Relaxed structures from a DFT study of an adlayer of AlF on Mo(111)

They can include metastable forms and reference structures, such as a clean host or a free molecule. Learned potentials proposed many of the starting structures, and made any amorphous part.

A slab (AlFMo84), relaxed in rev-vdW-DF2 with the first 42 atoms held:
86
Lattice="11.7814 0 0 -5.8907 10.203 0 0 0 27.5" pbc="T T F"
Mo 9.257 0.486 6
Mo 1.683 1.943 6
Mo 5.891 3.401 6
Mo -1.683 4.859 6
Mo 2.525 6.316 6
Mo 6.732 7.774 6
Mo -0.841 9.231 6
Mo 6.732 0.972 6.909
Mo -0.841 2.429 6.909
Mo 3.366 3.887 6.909
Mo 7.574 5.344 6.909
Mo 0 6.802 6.909
Mo 4.208 8.26 6.909
Mo -3.366 9.717 6.909
Mo 0 0 7.818
Mo 4.208 1.458 7.818
Mo 8.415 2.915 7.818
Mo 0.842 4.373 7.818
Mo 5.049 5.83 7.818
Mo -2.525 7.288 7.818
Mo 1.683 8.745 7.818
Mo 9.257 0.486 8.727
Mo 1.683 1.943 8.727
Mo 5.891 3.401 8.727
Mo -1.683 4.859 8.727
Mo 2.525 6.316 8.727
Mo 6.732 7.774 8.727
Mo -0.841 9.231 8.727
Mo 6.732 0.972 9.636
Mo -0.841 2.429 9.636
Mo 3.366 3.887 9.636
Mo 7.574 5.344 9.636
Mo 0 6.802 9.636
Mo 4.208 8.26 9.636
Mo -3.366 9.717 9.636
Mo 0 0 10.545
Mo 4.208 1.458 10.545
Mo 8.415 2.915 10.545
Mo 0.842 4.373 10.545
Mo 5.049 5.83 10.545
Mo -2.525 7.288 10.545
Mo 1.683 8.745 10.545
Mo 9.255 0.486 11.455
Mo 1.686 1.945 11.468
Mo 5.89 3.407 11.467
Mo -1.68 4.859 11.469
Mo 2.524 6.31 11.468
Mo 6.733 7.774 11.466
Mo -0.846 9.233 11.467
Mo 6.718 0.97 12.386
Mo -0.837 2.431 12.393
Mo 3.361 3.883 12.404
Mo 7.571 5.34 12.401
Mo 0 6.794 12.394
Mo 4.209 8.243 12.387
Mo -3.366 9.716 12.401
Mo 0.001 -0.001 13.284
Mo 4.218 1.459 13.293
Mo 8.409 2.92 13.286
Mo 0.826 4.36 13.303
Mo 5.037 5.844 13.292
Mo -2.523 7.285 13.287
Mo 1.668 8.73 13.269
Mo 9.24 0.466 14.15
Mo 1.687 1.935 14.297
Mo 5.882 3.42 14.292
Mo -1.696 4.846 14.3
Mo 2.504 6.326 14.291
Mo 6.739 7.774 14.289
Mo -0.827 9.231 14.287
Mo 6.755 0.967 15.036
Mo 3.359 3.89 15.022
Mo 7.562 5.367 15.025
Mo -0.003 6.799 15.023
Mo 4.192 8.282 15.037
Mo -3.342 9.717 15.022
Mo -0.857 2.407 15.068
Mo 4.215 1.471 15.747
Mo 5.036 5.843 15.745
Mo -2.524 7.287 15.737
Mo 8.377 2.924 15.762
Mo 0.839 4.377 15.76
Mo 1.631 8.694 15.833
Mo 5.902 10.179 15.763
Al 9.265 0.498 16.789
F 2.377 9.551 17.759

A slab (AlFMo84), relaxed in rev-vdW-DF2 with the first 42 atoms held:
86
Lattice="11.7814 0 0 -5.8907 10.203 0 0 0 27.5" pbc="T T F"
Mo 9.257 0.486 6
Mo 1.683 1.943 6
Mo 5.891 3.401 6
Mo -1.683 4.859 6
Mo 2.525 6.316 6
Mo 6.732 7.774 6
Mo -0.841 9.231 6
Mo 6.732 0.972 6.909
Mo -0.841 2.429 6.909
Mo 3.366 3.887 6.909
Mo 7.574 5.344 6.909
Mo 0 6.802 6.909
Mo 4.208 8.26 6.909
Mo -3.366 9.717 6.909
Mo 0 0 7.818
Mo 4.208 1.458 7.818
Mo 8.415 2.915 7.818
Mo 0.842 4.373 7.818
Mo 5.049 5.83 7.818
Mo -2.525 7.288 7.818
Mo 1.683 8.745 7.818
Mo 9.257 0.486 8.727
Mo 1.683 1.943 8.727
Mo 5.891 3.401 8.727
Mo -1.683 4.859 8.727
Mo 2.525 6.316 8.727
Mo 6.732 7.774 8.727
Mo -0.841 9.231 8.727
Mo 6.732 0.972 9.636
Mo -0.841 2.429 9.636
Mo 3.366 3.887 9.636
Mo 7.574 5.344 9.636
Mo 0 6.802 9.636
Mo 4.208 8.26 9.636
Mo -3.366 9.717 9.636
Mo 0 0 10.545
Mo 4.208 1.458 10.545
Mo 8.415 2.915 10.545
Mo 0.842 4.373 10.545
Mo 5.049 5.83 10.545
Mo -2.525 7.288 10.545
Mo 1.683 8.745 10.545
Mo 9.255 0.487 11.465
Mo 1.688 1.944 11.466
Mo 5.889 3.407 11.466
Mo -1.683 4.859 11.466
Mo 2.522 6.313 11.468
Mo 6.732 7.774 11.465
Mo -0.841 9.233 11.465
Mo 6.717 0.973 12.39
Mo -0.834 2.434 12.389
Mo 3.364 3.883 12.403
Mo 7.568 5.342 12.398
Mo 0 6.795 12.396
Mo 4.211 8.242 12.39
Mo -3.365 9.715 12.397
Mo 4.222 1.46 13.295
Mo 8.407 2.925 13.292
Mo 0.829 4.354 13.295
Mo 5.033 5.845 13.296
Mo -2.529 7.287 13.278
Mo 1.672 8.738 13.289
Mo -5.886 10.201 13.288
Mo 9.251 0.483 14.181
Mo 1.693 1.938 14.296
Mo 5.879 3.414 14.298
Mo -1.685 4.858 14.296
Mo 2.512 6.305 14.299
Mo 6.724 7.768 14.299
Mo -0.85 9.239 14.295
Mo 3.36 3.883 15.027
Mo 7.558 5.368 15.02
Mo -0.02 6.78 15.014
Mo -3.345 9.713 15.018
Mo 6.761 0.967 15.058
Mo -0.866 2.396 15.058
Mo 4.188 8.29 15.058
Mo -2.532 7.288 15.735
Mo 4.211 1.463 15.755
Mo 8.384 2.973 15.756
Mo 0.831 4.362 15.753
Mo 5.027 5.832 15.755
Mo 1.631 8.695 15.759
Mo -5.838 10.187 15.756
Al 9.251 0.484 16.843
F 9.226 0.48 18.526

A slab (Al4F4Mo84), relaxed in rev-vdW-DF2 with the first 42 atoms held:
92
Lattice="11.7814 0 0 -5.8907 10.203 0 0 0 27.5" pbc="T T F"
Mo 9.257 0.486 6
Mo 1.683 1.943 6
Mo 5.891 3.401 6
Mo -1.683 4.859 6
Mo 2.525 6.316 6
Mo 6.732 7.774 6
Mo -0.841 9.231 6
Mo 6.732 0.972 6.909
Mo -0.841 2.429 6.909
Mo 3.366 3.887 6.909
Mo 7.574 5.344 6.909
Mo 0 6.802 6.909
Mo 4.208 8.26 6.909
Mo -3.366 9.717 6.909
Mo 0 0 7.818
Mo 4.208 1.458 7.818
Mo 8.415 2.915 7.818
Mo 0.842 4.373 7.818
Mo 5.049 5.83 7.818
Mo -2.525 7.288 7.818
Mo 1.683 8.745 7.818
Mo 9.257 0.486 8.727
Mo 1.683 1.943 8.727
Mo 5.891 3.401 8.727
Mo -1.683 4.859 8.727
Mo 2.525 6.316 8.727
Mo 6.732 7.774 8.727
Mo -0.841 9.231 8.727
Mo 6.732 0.972 9.636
Mo -0.841 2.429 9.636
Mo 3.366 3.887 9.636
Mo 7.574 5.344 9.636
Mo 0 6.802 9.636
Mo 4.208 8.26 9.636
Mo -3.366 9.717 9.636
Mo 0 0 10.545
Mo 4.208 1.458 10.545
Mo 8.415 2.915 10.545
Mo 0.842 4.373 10.545
Mo 5.049 5.83 10.545
Mo -2.525 7.288 10.545
Mo 1.683 8.745 10.545
Mo 9.254 0.489 11.476
Mo 1.686 1.941 11.46
Mo 5.892 3.394 11.475
Mo -1.688 4.855 11.459
Mo 2.524 6.318 11.458
Mo 6.732 7.775 11.459
Mo -0.838 9.232 11.473
Mo 6.733 0.97 12.389
Mo -0.848 2.417 12.379
Mo 3.377 3.883 12.379
Mo 7.567 5.331 12.374
Mo -0.01 6.809 12.375
Mo 4.201 8.269 12.367
Mo -3.353 9.715 12.373
Mo 11.756 0.008 13.29
Mo 4.211 1.45 13.305
Mo 8.41 2.907 13.315
Mo 0.835 4.369 13.282
Mo 5.058 5.808 13.285
Mo -2.518 7.302 13.294
Mo 1.679 8.752 13.3
Mo -1.707 4.841 14.139
Mo 2.512 6.338 14.133
Mo 6.721 7.789 14.13
Mo 1.697 1.921 14.15
Mo 9.246 0.489 14.27
Mo 5.902 3.369 14.276
Mo -0.82 9.241 14.271
Mo 6.736 0.964 15.043
Mo -0.849 2.418 15.098
Mo 3.356 3.863 15.08
Mo 7.609 5.35 15.082
Mo 0.015 6.804 15.094
Mo 4.199 8.203 15.055
Mo -3.407 9.731 15.062
Mo 0.836 4.387 15.799
Mo 5.048 5.812 15.775
Mo -2.537 7.32 15.787
Mo 11.749 0.012 15.868
Mo 4.248 1.416 15.862
Mo 8.374 2.877 15.886
Mo 1.668 8.803 15.869
Al 1.633 2.044 16.806
Al -1.639 4.909 16.798
Al 2.546 6.275 16.805
Al 6.724 7.712 16.801
F 3.095 1.623 17.761
F 9.127 3.778 17.771
F 2.047 7.723 17.763
F 6.153 9.079 17.799

A slab (Al4F4Mo84), relaxed in rev-vdW-DF2 with the first 42 atoms held:
92
Lattice="11.7814 0 0 -5.8907 10.203 0 0 0 27.5" pbc="T T F"
Mo 9.257 0.486 6
Mo 1.683 1.943 6
Mo 5.891 3.401 6
Mo -1.683 4.859 6
Mo 2.525 6.316 6
Mo 6.732 7.774 6
Mo -0.841 9.231 6
Mo 6.732 0.972 6.909
Mo -0.841 2.429 6.909
Mo 3.366 3.887 6.909
Mo 7.574 5.344 6.909
Mo 0 6.802 6.909
Mo 4.208 8.26 6.909
Mo -3.366 9.717 6.909
Mo 0 0 7.818
Mo 4.208 1.458 7.818
Mo 8.415 2.915 7.818
Mo 0.842 4.373 7.818
Mo 5.049 5.83 7.818
Mo -2.525 7.288 7.818
Mo 1.683 8.745 7.818
Mo 9.257 0.486 8.727
Mo 1.683 1.943 8.727
Mo 5.891 3.401 8.727
Mo -1.683 4.859 8.727
Mo 2.525 6.316 8.727
Mo 6.732 7.774 8.727
Mo -0.841 9.231 8.727
Mo 6.732 0.972 9.636
Mo -0.841 2.429 9.636
Mo 3.366 3.887 9.636
Mo 7.574 5.344 9.636
Mo 0 6.802 9.636
Mo 4.208 8.26 9.636
Mo -3.366 9.717 9.636
Mo 0 0 10.545
Mo 4.208 1.458 10.545
Mo 8.415 2.915 10.545
Mo 0.842 4.373 10.545
Mo 5.049 5.83 10.545
Mo -2.525 7.288 10.545
Mo 1.683 8.745 10.545
Mo 9.25 0.491 11.462
Mo 1.682 1.943 11.472
Mo 5.887 3.406 11.461
Mo -1.678 4.858 11.458
Mo 2.531 6.313 11.473
Mo 6.732 7.774 11.46
Mo -0.845 9.225 11.47
Mo 6.724 0.96 12.37
Mo -0.831 2.426 12.378
Mo 3.352 3.88 12.383
Mo 7.575 5.341 12.392
Mo 0.01 6.805 12.376
Mo 4.199 8.247 12.375
Mo -3.364 9.724 12.377
Mo -0.008 0.018 13.292
Mo 4.199 1.44 13.288
Mo 8.405 2.938 13.3
Mo 0.85 4.354 13.299
Mo 5.056 5.835 13.319
Mo -2.535 7.272 13.311
Mo 1.674 8.735 13.289
Mo 9.255 0.462 14.142
Mo 5.868 3.385 14.141
Mo -1.663 4.856 14.138
Mo 6.72 7.797 14.145
Mo -0.831 9.251 14.25
Mo 1.689 1.942 14.266
Mo 2.489 6.314 14.262
Mo 3.363 3.864 15.045
Mo 0.01 6.782 15.036
Mo -3.373 9.723 15.035
Mo 6.726 0.969 15.058
Mo -0.838 2.42 15.09
Mo 4.201 8.303 15.062
Mo 7.552 5.384 15.267
Mo 8.403 2.921 15.8
Mo 4.979 5.845 15.802
Mo -2.483 7.343 15.797
Mo 1.635 8.694 15.85
Mo 11.759 0.021 15.877
Mo 4.167 1.408 15.851
Mo 0.896 4.381 15.861
Al 9.163 0.589 16.807
Al 5.925 3.416 16.805
Al -1.75 4.88 16.793
Al 6.753 7.711 16.802
F 4.914 2.265 17.758
F -0.263 4.564 17.756
F 6.343 9.117 17.814
F 2.408 9.532 17.757

A slab (Al4F4Mo84), relaxed in rev-vdW-DF2 with the first 42 atoms held:
92
Lattice="11.7814 0 0 -5.8907 10.203 0 0 0 27.5" pbc="T T F"
Mo 9.257 0.486 6
Mo 1.683 1.943 6
Mo 5.891 3.401 6
Mo -1.683 4.859 6
Mo 2.525 6.316 6
Mo 6.732 7.774 6
Mo -0.841 9.231 6
Mo 6.732 0.972 6.909
Mo -0.841 2.429 6.909
Mo 3.366 3.887 6.909
Mo 7.574 5.344 6.909
Mo 0 6.802 6.909
Mo 4.208 8.26 6.909
Mo -3.366 9.717 6.909
Mo 0 0 7.818
Mo 4.208 1.458 7.818
Mo 8.415 2.915 7.818
Mo 0.842 4.373 7.818
Mo 5.049 5.83 7.818
Mo -2.525 7.288 7.818
Mo 1.683 8.745 7.818
Mo 9.257 0.486 8.727
Mo 1.683 1.943 8.727
Mo 5.891 3.401 8.727
Mo -1.683 4.859 8.727
Mo 2.525 6.316 8.727
Mo 6.732 7.774 8.727
Mo -0.841 9.231 8.727
Mo 6.732 0.972 9.636
Mo -0.841 2.429 9.636
Mo 3.366 3.887 9.636
Mo 7.574 5.344 9.636
Mo 0 6.802 9.636
Mo 4.208 8.26 9.636
Mo -3.366 9.717 9.636
Mo 0 0 10.545
Mo 4.208 1.458 10.545
Mo 8.415 2.915 10.545
Mo 0.842 4.373 10.545
Mo 5.049 5.83 10.545
Mo -2.525 7.288 10.545
Mo 1.683 8.745 10.545
Mo 9.249 0.485 11.461
Mo 1.681 1.943 11.471
Mo 5.884 3.404 11.461
Mo -1.676 4.858 11.46
Mo 2.529 6.319 11.476
Mo 6.734 7.771 11.46
Mo -0.844 9.227 11.472
Mo 6.723 0.954 12.372
Mo -0.831 2.426 12.38
Mo 3.352 3.885 12.376
Mo 7.578 5.339 12.379
Mo 0.011 6.809 12.378
Mo 4.2 8.247 12.378
Mo -3.362 9.723 12.377
Mo 11.774 0.008 13.29
Mo 4.199 1.437 13.289
Mo 8.405 2.929 13.289
Mo 0.857 4.371 13.296
Mo 5.049 5.837 13.314
Mo -2.525 7.276 13.303
Mo 1.667 8.73 13.306
Mo 9.231 0.462 14.143
Mo 5.867 3.379 14.137
Mo -1.657 4.871 14.142
Mo 6.745 7.772 14.147
Mo 1.7 1.962 14.263
Mo 2.505 6.332 14.27
Mo -0.853 9.229 14.254
Mo 3.374 3.871 15.044
Mo -3.383 9.717 15.038
Mo 6.721 0.969 15.062
Mo -0.845 2.456 15.075
Mo -0.023 6.79 15.058
Mo 4.197 8.305 15.092
Mo 7.56 5.379 15.162
Mo -0.004 0.023 15.783
Mo 8.411 2.931 15.798
Mo 5.009 5.827 15.806
Mo 4.147 1.418 15.851
Mo 0.922 4.397 15.861
Mo -2.485 7.312 15.895
Mo 1.61 8.718 15.873
Al 9.233 0.563 16.805
Al 5.923 3.398 16.799
Al -1.693 4.81 16.798
Al 6.665 7.799 16.803
F 4.912 2.247 17.756
F -0.196 4.533 17.766
F -3.668 7.611 17.826
F 2.39 9.562 17.759

A slab (Al4F4Mo84), relaxed in rev-vdW-DF2 with the first 42 atoms held:
92
Lattice="11.7814 0 0 -5.8907 10.203 0 0 0 27.5" pbc="T T F"
Mo 9.257 0.486 6
Mo 1.683 1.943 6
Mo 5.891 3.401 6
Mo -1.683 4.859 6
Mo 2.525 6.316 6
Mo 6.732 7.774 6
Mo -0.841 9.231 6
Mo 6.732 0.972 6.909
Mo -0.841 2.429 6.909
Mo 3.366 3.887 6.909
Mo 7.574 5.344 6.909
Mo 0 6.802 6.909
Mo 4.208 8.26 6.909
Mo -3.366 9.717 6.909
Mo 0 0 7.818
Mo 4.208 1.458 7.818
Mo 8.415 2.915 7.818
Mo 0.842 4.373 7.818
Mo 5.049 5.83 7.818
Mo -2.525 7.288 7.818
Mo 1.683 8.745 7.818
Mo 9.257 0.486 8.727
Mo 1.683 1.943 8.727
Mo 5.891 3.401 8.727
Mo -1.683 4.859 8.727
Mo 2.525 6.316 8.727
Mo 6.732 7.774 8.727
Mo -0.841 9.231 8.727
Mo 6.732 0.972 9.636
Mo -0.841 2.429 9.636
Mo 3.366 3.887 9.636
Mo 7.574 5.344 9.636
Mo 0 6.802 9.636
Mo 4.208 8.26 9.636
Mo -3.366 9.717 9.636
Mo 0 0 10.545
Mo 4.208 1.458 10.545
Mo 8.415 2.915 10.545
Mo 0.842 4.373 10.545
Mo 5.049 5.83 10.545
Mo -2.525 7.288 10.545
Mo 1.683 8.745 10.545
Mo 9.256 0.487 11.469
Mo 1.689 1.945 11.473
Mo 5.888 3.404 11.474
Mo -1.68 4.854 11.456
Mo 2.522 6.31 11.474
Mo 6.727 7.771 11.456
Mo -0.841 9.235 11.457
Mo 6.723 0.98 12.368
Mo -0.824 2.428 12.372
Mo 3.366 3.882 12.391
Mo 7.568 5.33 12.375
Mo 0.011 6.801 12.375
Mo 4.203 8.242 12.37
Mo -3.375 9.724 12.376
Mo 0.013 0.016 13.296
Mo 4.207 1.462 13.305
Mo 8.389 2.919 13.299
Mo 0.843 4.364 13.307
Mo 5.035 5.827 13.307
Mo -2.527 7.286 13.277
Mo 1.688 8.723 13.299
Mo -1.653 4.848 14.144
Mo 6.708 7.744 14.141
Mo -0.856 9.256 14.139
Mo 9.255 0.483 14.154
Mo 1.702 1.961 14.278
Mo 5.853 3.406 14.276
Mo 2.532 6.285 14.273
Mo 3.359 3.885 15.046
Mo 6.733 0.915 15.075
Mo -0.892 2.445 15.08
Mo 7.553 5.36 15.082
Mo -0.013 6.781 15.08
Mo 4.241 8.287 15.077
Mo -3.348 9.714 15.091
Mo 0.029 0.007 15.777
Mo 8.377 2.94 15.778
Mo -2.532 7.285 15.801
Mo 1.666 8.712 15.785
Mo 4.19 1.514 15.874
Mo 0.883 4.352 15.875
Mo 4.993 5.796 15.879
Al -1.751 4.882 16.812
Al 6.771 7.806 16.81
Al -0.847 9.172 16.811
Al 9.26 0.484 16.851
F 4.563 0.426 17.761
F -0.246 4.58 17.759
F 5.752 6.662 17.763
F 9.232 0.494 18.529

A slab (Al7F7Mo84), relaxed in rev-vdW-DF2 with the first 42 atoms held:
98
Lattice="11.7814 0 0 -5.8907 10.203 0 0 0 27.5" pbc="T T F"
Mo 9.257 0.486 6
Mo 1.683 1.943 6
Mo 5.891 3.401 6
Mo -1.683 4.859 6
Mo 2.525 6.316 6
Mo 6.732 7.774 6
Mo -0.841 9.231 6
Mo 6.732 0.972 6.909
Mo -0.841 2.429 6.909
Mo 3.366 3.887 6.909
Mo 7.574 5.344 6.909
Mo 0 6.802 6.909
Mo 4.208 8.26 6.909
Mo -3.366 9.717 6.909
Mo 0 0 7.818
Mo 4.208 1.458 7.818
Mo 8.415 2.915 7.818
Mo 0.842 4.373 7.818
Mo 5.049 5.83 7.818
Mo -2.525 7.288 7.818
Mo 1.683 8.745 7.818
Mo 9.257 0.486 8.727
Mo 1.683 1.943 8.727
Mo 5.891 3.401 8.727
Mo -1.683 4.859 8.727
Mo 2.525 6.316 8.727
Mo 6.732 7.774 8.727
Mo -0.841 9.231 8.727
Mo 6.732 0.972 9.636
Mo -0.841 2.429 9.636
Mo 3.366 3.887 9.636
Mo 7.574 5.344 9.636
Mo 0 6.802 9.636
Mo 4.208 8.26 9.636
Mo -3.366 9.717 9.636
Mo 0 0 10.545
Mo 4.208 1.458 10.545
Mo 8.415 2.915 10.545
Mo 0.842 4.373 10.545
Mo 5.049 5.83 10.545
Mo -2.525 7.288 10.545
Mo 1.683 8.745 10.545
Mo 9.261 0.48 11.47
Mo 1.677 1.935 11.464
Mo 5.895 3.404 11.451
Mo -1.684 4.86 11.465
Mo 2.527 6.32 11.457
Mo 6.735 7.774 11.48
Mo -0.848 9.228 11.463
Mo 6.735 0.961 12.384
Mo -0.845 2.422 12.381
Mo 3.359 3.878 12.355
Mo 7.571 5.355 12.367
Mo -0.006 6.797 12.362
Mo 4.227 8.262 12.374
Mo -3.378 9.702 12.373
Mo 4.205 1.465 13.292
Mo 8.417 2.896 13.3
Mo 0.84 4.362 13.308
Mo 5.055 5.844 13.315
Mo -2.534 7.284 13.327
Mo 1.665 8.749 13.313
Mo 5.888 10.183 13.328
Mo 5.871 3.399 14.087
Mo -1.714 4.905 14.148
Mo 2.533 6.298 14.096
Mo -0.873 9.195 14.145
Mo 9.29 0.464 14.183
Mo 1.647 1.931 14.162
Mo 6.77 7.785 14.276
Mo 7.585 5.327 15.098
Mo 4.189 8.268 15.126
Mo -3.359 9.721 15.078
Mo -0.83 2.378 15.159
Mo 3.392 3.943 15.232
Mo -0.038 6.786 15.165
Mo 6.726 0.984 15.259
Mo 4.174 1.488 15.749
Mo 8.403 2.924 15.775
Mo 0.829 4.361 15.786
Mo 5.09 5.872 15.791
Mo 1.651 8.706 15.795
Mo 5.917 10.123 15.935
Mo -2.541 7.29 16.004
Al 5.973 3.368 16.82
Al -1.591 4.712 16.826
Al 2.476 6.378 16.822
Al -0.784 9.401 16.825
Al 9.06 0.507 16.9
Al 1.746 1.937 16.946
F 0.763 0.719 17.813
Al 3.451 3.97 17.83
F -2.372 5.929 17.826
F -1.857 8.44 17.834
F 9.591 0.389 18.488
F 5.074 3.624 18.535
F 2.887 5.532 18.534
F 2.366 2.751 18.579

A slab (Al7F7Mo84), relaxed in rev-vdW-DF2 with the first 42 atoms held:
98
Lattice="11.7814 0 0 -5.8907 10.203 0 0 0 27.5" pbc="T T F"
Mo 9.257 0.486 6
Mo 1.683 1.943 6
Mo 5.891 3.401 6
Mo -1.683 4.859 6
Mo 2.525 6.316 6
Mo 6.732 7.774 6
Mo -0.841 9.231 6
Mo 6.732 0.972 6.909
Mo -0.841 2.429 6.909
Mo 3.366 3.887 6.909
Mo 7.574 5.344 6.909
Mo 0 6.802 6.909
Mo 4.208 8.26 6.909
Mo -3.366 9.717 6.909
Mo 0 0 7.818
Mo 4.208 1.458 7.818
Mo 8.415 2.915 7.818
Mo 0.842 4.373 7.818
Mo 5.049 5.83 7.818
Mo -2.525 7.288 7.818
Mo 1.683 8.745 7.818
Mo 9.257 0.486 8.727
Mo 1.683 1.943 8.727
Mo 5.891 3.401 8.727
Mo -1.683 4.859 8.727
Mo 2.525 6.316 8.727
Mo 6.732 7.774 8.727
Mo -0.841 9.231 8.727
Mo 6.732 0.972 9.636
Mo -0.841 2.429 9.636
Mo 3.366 3.887 9.636
Mo 7.574 5.344 9.636
Mo 0 6.802 9.636
Mo 4.208 8.26 9.636
Mo -3.366 9.717 9.636
Mo 0 0 10.545
Mo 4.208 1.458 10.545
Mo 8.415 2.915 10.545
Mo 0.842 4.373 10.545
Mo 5.049 5.83 10.545
Mo -2.525 7.288 10.545
Mo 1.683 8.745 10.545
Mo 9.254 0.479 11.467
Mo 1.688 1.946 11.46
Mo 5.89 3.397 11.467
Mo -1.678 4.861 11.457
Mo 2.524 6.318 11.479
Mo 6.724 7.773 11.46
Mo -0.841 9.23 11.467
Mo 6.728 0.963 12.371
Mo -0.845 2.419 12.364
Mo 3.362 3.897 12.367
Mo 7.569 5.338 12.362
Mo 0.012 6.806 12.373
Mo 4.194 8.245 12.374
Mo -3.363 9.713 12.383
Mo 0.01 0.008 13.3
Mo 4.206 1.438 13.322
Mo 8.417 2.91 13.303
Mo 0.851 4.38 13.314
Mo 5.036 5.821 13.316
Mo -2.553 7.295 13.303
Mo 1.67 8.73 13.321
Mo 1.696 1.943 14.105
Mo 5.854 3.427 14.137
Mo -1.684 4.845 14.093
Mo 6.721 7.739 14.121
Mo 9.232 0.445 14.174
Mo -0.828 9.239 14.159
Mo 2.525 6.361 14.267
Mo 6.756 0.934 15.117
Mo 3.389 3.873 15.11
Mo -0.035 6.815 15.096
Mo 4.202 8.278 15.062
Mo -0.807 2.477 15.237
Mo 7.53 5.33 15.193
Mo -3.367 9.759 15.291
Mo 11.774 -0.001 15.756
Mo 8.411 2.905 15.777
Mo 0.88 4.421 15.782
Mo -2.577 7.255 15.791
Mo 4.209 1.48 15.93
Mo 4.97 5.837 15.921
Mo 1.646 8.735 15.98
Al 1.7 1.915 16.818
Al 6.032 3.353 16.814
Al -1.738 4.962 16.815
Al 6.721 7.86 16.819
Al -1.055 9.148 16.821
Al 9.323 0.578 16.939
Al -0.767 2.585 17.84
F 5.695 6.778 17.819
F 2.765 9.375 17.773
F 5.04 2.389 17.904
F 0.296 8.858 17.876
F -1.34 4.143 18.541
F 9.952 1.36 18.597
F 0.85 2.219 18.551

A slab (Al7F7Mo84), relaxed in rev-vdW-DF2 with the first 42 atoms held:
98
Lattice="11.7814 0 0 -5.8907 10.203 0 0 0 27.5" pbc="T T F"
Mo 9.257 0.486 6
Mo 1.683 1.943 6
Mo 5.891 3.401 6
Mo -1.683 4.859 6
Mo 2.525 6.316 6
Mo 6.732 7.774 6
Mo -0.841 9.231 6
Mo 6.732 0.972 6.909
Mo -0.841 2.429 6.909
Mo 3.366 3.887 6.909
Mo 7.574 5.344 6.909
Mo 0 6.802 6.909
Mo 4.208 8.26 6.909
Mo -3.366 9.717 6.909
Mo 0 0 7.818
Mo 4.208 1.458 7.818
Mo 8.415 2.915 7.818
Mo 0.842 4.373 7.818
Mo 5.049 5.83 7.818
Mo -2.525 7.288 7.818
Mo 1.683 8.745 7.818
Mo 9.257 0.486 8.727
Mo 1.683 1.943 8.727
Mo 5.891 3.401 8.727
Mo -1.683 4.859 8.727
Mo 2.525 6.316 8.727
Mo 6.732 7.774 8.727
Mo -0.841 9.231 8.727
Mo 6.732 0.972 9.636
Mo -0.841 2.429 9.636
Mo 3.366 3.887 9.636
Mo 7.574 5.344 9.636
Mo 0 6.802 9.636
Mo 4.208 8.26 9.636
Mo -3.366 9.717 9.636
Mo 0 0 10.545
Mo 4.208 1.458 10.545
Mo 8.415 2.915 10.545
Mo 0.842 4.373 10.545
Mo 5.049 5.83 10.545
Mo -2.525 7.288 10.545
Mo 1.683 8.745 10.545
Mo 9.254 0.479 11.463
Mo 1.686 1.946 11.459
Mo 5.889 3.397 11.467
Mo -1.679 4.863 11.457
Mo 2.524 6.314 11.474
Mo 6.727 7.772 11.461
Mo -0.842 9.229 11.474
Mo 6.726 0.963 12.374
Mo -0.846 2.421 12.361
Mo 3.362 3.893 12.364
Mo 7.572 5.34 12.364
Mo 0.012 6.805 12.375
Mo 4.195 8.243 12.366
Mo -3.363 9.711 12.385
Mo 0.009 0.01 13.301
Mo 4.202 1.437 13.322
Mo 8.418 2.911 13.296
Mo 0.848 4.382 13.317
Mo 5.036 5.818 13.314
Mo -2.547 7.298 13.314
Mo 1.671 8.726 13.31
Mo 1.689 1.941 14.108
Mo 5.859 3.423 14.138
Mo -1.678 4.848 14.098
Mo 6.713 7.74 14.13
Mo 9.238 0.461 14.161
Mo -0.826 9.248 14.192
Mo 2.531 6.337 14.268
Mo 6.752 0.944 15.108
Mo 3.387 3.861 15.108
Mo -0.029 6.825 15.13
Mo 4.207 8.275 15.057
Mo -0.811 2.472 15.234
Mo 7.536 5.331 15.19
Mo -3.359 9.761 15.281
Mo 8.412 2.897 15.77
Mo 0.879 4.421 15.787
Mo -2.573 7.261 15.796
Mo 5.86 10.199 15.767
Mo 4.187 1.503 15.932
Mo 4.97 5.831 15.914
Mo 1.697 8.685 15.904
Al 1.678 1.912 16.825
Al 6.047 3.342 16.819
Al -1.749 4.942 16.817
Al 6.726 7.859 16.825
Al 9.257 0.528 16.946
Al -1.027 9.136 16.897
Al -0.812 2.539 17.837
F 5.692 6.773 17.809
F 2.456 9.445 17.79
F 5.024 2.375 17.879
F 0.807 2.191 18.549
F -1.369 4.104 18.535
F -0.52 9.339 18.48
F 9.908 1.302 18.587
